Relaxed structures from a DFT study of interstitial F in amorphous In-Ga-Zn oxide (In:Ga:Zn = 1:1:2)

They can include metastable forms and reference structures, such as a clean host or a free molecule. Learned potentials proposed many of the starting structures, and made any amorphous part.

A periodic cell (FGa18In18O90Zn36, charge -1), relaxed in r2SCAN:
163
Lattice="12.8108 0 0 0 12.8108 0 0 0 12.8108" pbc="T T T"
O 10.659 0.277 0.137
Zn 0.258 4.339 0.177
O 6.802 5.173 0.245
O 11.979 5.944 0.364
Ga 9.034 12.179 0.359
Ga 3.266 3.218 0.529
O 3.84 9.085 0.481
Zn 7.315 7.067 0.571
O 2.462 1.614 0.659
O 2.087 4.644 0.662
Zn 1.896 8.579 0.738
O 8.785 10.36 0.687
In 4.311 11.273 0.713
O 5.02 0.444 0.958
Ga 6.748 0.84 1.043
O 12.059 2.752 0.992
O 4.489 6.04 1.338
Ga 11.449 9.824 1.422
Ga 10.461 3.526 1.545
O 0.56 12.599 1.498
O 7.118 2.626 1.568
In 11.549 0.692 2.032
In 5.915 4.471 2.023
Ga 2.756 5.812 1.954
O 10.774 8.193 1.971
Zn 4.97 8.412 1.974
O 0.483 9.518 2.018
O 8.074 12.753 1.982
O 4.303 3.166 2.1
Zn 3.581 0.967 2.213
Zn 11.565 6.382 2.213
O 1.937 7.405 2.223
O 6.97 7.978 2.17
Zn 7.592 9.965 2.174
O 5.69 10.419 2.247
O 10.107 5.096 2.378
O 11.079 11.335 2.441
O 9.962 2.092 2.528
O 3.238 11.749 2.466
In 1.261 11.258 2.91
In 8.131 1.729 3.351
O 2.629 4.936 3.541
O 7.04 5.287 3.515
Ga 0.651 8.197 3.507
Zn 4.763 11.187 3.636
Zn 10.012 8.332 3.719
O 12.796 6.387 3.795
O 4.78 8.002 3.87
O 8.663 9.782 3.87
Zn 9.889 11.388 3.897
O 12.07 0.955 4.03
O 3.094 1.48 4.047
Zn 3.578 3.346 3.967
Zn 9.161 4.951 4.053
In 6.787 7.301 4.226
O 6.309 0.823 4.294
O 1.964 9.247 4.422
O 11.938 8.655 4.614
O 9.09 0.273 4.691
Ga 1.222 5.246 4.683
O 9.485 6.783 4.799
O 1.292 11.999 4.793
In 1.127 1.297 4.86
O 8.306 3.297 4.911
O 0.891 3.431 5.012
Ga 3.391 8.217 4.999
F 11.025 4.437 5.084
Zn 4.547 0.82 5.224
Zn 6.648 4.227 5.247
Zn 10.741 1.096 5.303
O 4.263 11.617 5.362
O 4.787 3.687 5.471
Ga 7.454 0.146 5.594
O 2.765 6.608 5.586
O 10.263 10.718 5.73
O 7.036 8.68 5.831
Ga 8.493 9.929 5.839
In 11.345 6.511 5.868
Zn 4.347 5.574 5.989
O 6.224 6.047 5.98
Ga 11.688 9.659 6.15
In 2.305 10.821 6.128
O 7.229 11.265 6.153
O 0.462 5.627 6.401
Zn 5.47 10.383 6.378
In 12.345 3.502 6.632
O 3.788 9.249 6.562
Zn 8.687 2.684 6.823
O 0.66 1.363 6.873
O 10.578 2.113 6.886
O 7.334 1.274 7.01
O 0.362 10.304 7
O 4.093 1.249 7.076
O 11.088 8.192 7.168
Zn 6.871 7.358 7.251
Zn 4.179 3.191 7.414
Zn 1.944 6.33 7.396
O 11.036 5.24 7.627
O 3.546 5 7.747
O 8.8 9.745 7.742
Zn 2.236 1.026 7.894
O 7.999 4.001 8.071
O 5.433 11.186 8.218
O 2.265 11.771 8.195
In 5.804 0.72 8.335
Zn 9.3 5.341 8.352
Zn 11.47 1.407 8.536
O 8.445 7.08 8.496
Ga 9.821 8.405 8.48
Zn 3.922 8.695 8.471
Ga 0.434 11.313 8.537
O 12.556 3.134 8.679
O 2.319 7.63 8.696
O 5.559 7.637 8.691
In 7.398 10.719 8.849
O 5.402 2.78 8.961
O 11.884 12.426 8.998
Zn 4.486 5.968 9.101
Zn 3.861 11.532 9.415
O 2.525 2.071 9.479
Ga 6.844 3.771 9.482
In 12.07 4.969 9.545
O 7.386 12.662 9.526
O 6.173 5.381 10.136
O 10.524 8.588 10.141
O 4.695 0.312 10.191
Zn 0.902 2.459 10.215
O 0.115 6.68 10.224
In 7.165 7.323 10.23
O 3.743 9.68 10.224
O 0.329 10.432 10.177
O 10.418 1.668 10.316
O 10.076 5.167 10.268
Ga 1.887 7.111 10.425
O 7.59 9.359 10.375
Zn 8.845 0.576 10.533
Zn 4.137 2.216 10.486
Zn 9.623 3.347 10.676
O 7.728 2.881 10.815
O 3.396 6.155 10.756
Zn 12.326 8.624 10.885
Zn 2.007 10.229 11.123
O 9.565 11.574 11.08
In 11.646 11.842 11.118
O 12.624 3.638 11.24
Zn 6.203 12.384 11.181
O 0.271 0.657 11.456
In 9.307 9.5 11.643
O 1.422 8.424 11.701
Ga 4.872 9.159 11.655
O 4.418 3.471 11.943
O 5.816 7.6 11.882
Zn 11.601 1.943 12.008
In 4.912 5.578 12.033
O 8.679 7.331 12.025
O 5.673 10.76 12.021
In 10.183 5.934 12.238
O 7.637 0.394 12.256
O 2.547 11.619 12.307
O 11.481 9.915 12.38
Zn 7.683 3.474 12.647
O 9.625 3.89 12.697
Ga 1.484 0.233 12.784

A periodic cell (FGa18In18O90Zn36, charge -1), relaxed in HSE06:
163
Lattice="12.8108 0 0 0 12.8108 0 0 0 12.8108" pbc="T T T"
O 10.594 0.171 0.012
Zn 0.222 4.341 0.153
O 6.744 5.175 0.273
O 11.923 5.907 0.391
Ga 3.215 3.225 0.526
Zn 7.286 7.071 0.53
O 3.832 9.091 0.476
O 2.462 1.592 0.634
O 8.692 10.326 0.616
O 2.026 4.622 0.719
Zn 1.88 8.611 0.706
In 4.319 11.272 0.718
Ga 9.103 12.113 0.738
O 5.058 0.435 0.939
O 12.025 2.699 0.951
Ga 6.78 0.82 1.109
O 4.431 6.033 1.323
Ga 11.436 9.837 1.384
Ga 10.449 3.506 1.528
O 0.537 12.586 1.522
O 7.092 2.613 1.625
In 11.545 0.707 1.966
In 5.854 4.478 2.03
Ga 2.707 5.838 1.951
O 10.803 8.205 1.953
Zn 4.953 8.437 1.985
O 0.465 9.598 1.991
O 4.254 3.18 2.094
Zn 3.624 0.999 2.183
Zn 11.546 6.382 2.246
O 1.832 7.412 2.17
O 6.926 7.93 2.158
Zn 7.583 9.873 2.181
O 10.765 11.411 2.208
O 8.017 12.724 2.156
O 5.688 10.408 2.253
O 9.902 2.021 2.409
O 10.178 5.015 2.464
O 3.282 11.781 2.464
In 1.345 11.259 2.891
In 8.137 1.783 3.412
O 7.001 5.254 3.509
Ga 0.646 8.258 3.496
O 2.646 5.035 3.579
Zn 10.082 8.335 3.742
Zn 4.801 11.207 3.657
O 8.711 9.753 3.816
O 12.777 6.466 3.878
O 4.769 8.016 3.886
Zn 9.832 11.405 3.879
O 12.038 0.932 3.983
O 3.087 1.491 4.015
Zn 3.5 3.373 3.961
Zn 9.235 4.92 4.129
In 6.732 7.246 4.201
O 6.314 0.917 4.334
O 2.009 9.278 4.387
O 11.967 8.881 4.492
O 9.086 0.302 4.706
Ga 1.184 5.259 4.669
In 1.116 1.294 4.753
O 9.66 6.732 4.783
O 1.267 12.004 4.755
O 0.882 3.431 4.882
O 8.309 3.317 4.96
Ga 3.409 8.256 5.04
Zn 4.541 0.892 5.23
Zn 6.61 4.213 5.231
F 11.067 4.343 5.187
Zn 10.762 1.029 5.328
O 4.214 11.682 5.351
O 4.744 3.665 5.459
Ga 7.442 0.114 5.573
O 2.767 6.671 5.639
O 10.231 10.753 5.711
O 7.267 8.486 5.763
Ga 8.476 9.903 5.798
O 7.13 11.181 5.851
Zn 4.305 5.553 5.984
O 6.178 6.014 5.976
In 11.364 6.441 5.963
Ga 11.683 9.714 6.101
In 2.289 10.855 6.099
O 0.484 5.536 6.428
Zn 5.398 10.594 6.51
In 12.461 3.396 6.614
O 3.804 9.326 6.582
O 0.788 1.444 6.774
O 10.613 2.075 6.89
Zn 8.705 2.638 6.864
O 7.416 1.161 7.048
O 0.359 10.346 6.968
O 4.167 1.243 7.107
O 11.078 8.235 7.096
Zn 6.862 7.334 7.232
Zn 4.194 3.182 7.435
Zn 1.955 6.295 7.415
O 11.024 5.301 7.702
O 8.768 9.792 7.727
O 3.539 4.981 7.758
Zn 2.3 1.008 7.866
O 8.062 3.936 8.165
O 2.311 11.767 8.174
O 5.636 11.289 8.3
In 5.872 0.745 8.398
Zn 9.283 5.359 8.413
Ga 9.808 8.429 8.426
O 8.435 7.099 8.497
Zn 3.901 8.667 8.467
Ga 0.477 11.328 8.517
Zn 11.378 1.434 8.592
O 12.543 3.125 8.666
O 2.293 7.625 8.7
O 5.536 7.607 8.661
O 5.426 2.795 8.975
O 11.989 12.495 8.976
Zn 4.485 5.946 9.11
In 7.699 10.886 9.059
O 2.544 2.084 9.44
Zn 3.969 11.537 9.409
Ga 6.851 3.773 9.537
In 12.056 4.948 9.548
O 7.417 12.809 9.669
O 6.177 5.394 10.148
O 10.51 8.52 10.098
O 0.329 10.419 10.132
O 4.708 0.337 10.233
Zn 0.921 2.459 10.163
O 0.12 6.639 10.234
In 7.132 7.354 10.198
O 3.75 9.698 10.2
O 10.086 5.124 10.299
O 10.408 1.679 10.361
Ga 1.879 7.101 10.425
O 7.568 9.356 10.403
Zn 4.133 2.223 10.486
O 9.606 11.392 10.592
Zn 9.549 3.329 10.721
Zn 8.938 0.479 10.784
O 3.385 6.151 10.757
Zn 12.317 8.611 10.806
O 7.668 2.897 10.911
In 11.621 11.804 11.034
Zn 2.007 10.234 11.093
O 12.661 3.622 11.218
Zn 6.216 12.455 11.273
O 0.26 0.599 11.468
Ga 4.867 9.178 11.646
In 9.317 9.498 11.603
O 1.408 8.431 11.672
O 4.352 3.501 11.941
O 5.791 7.607 11.857
Zn 11.643 1.924 11.955
In 4.891 5.586 12.033
O 8.673 7.323 12.016
O 5.63 10.785 12.004
In 10.167 5.944 12.219
O 11.435 9.929 12.339
O 7.73 0.284 12.404
O 2.513 11.572 12.36
Zn 7.661 3.491 12.727
O 9.589 3.932 12.73
Ga 1.467 0.203 12.797
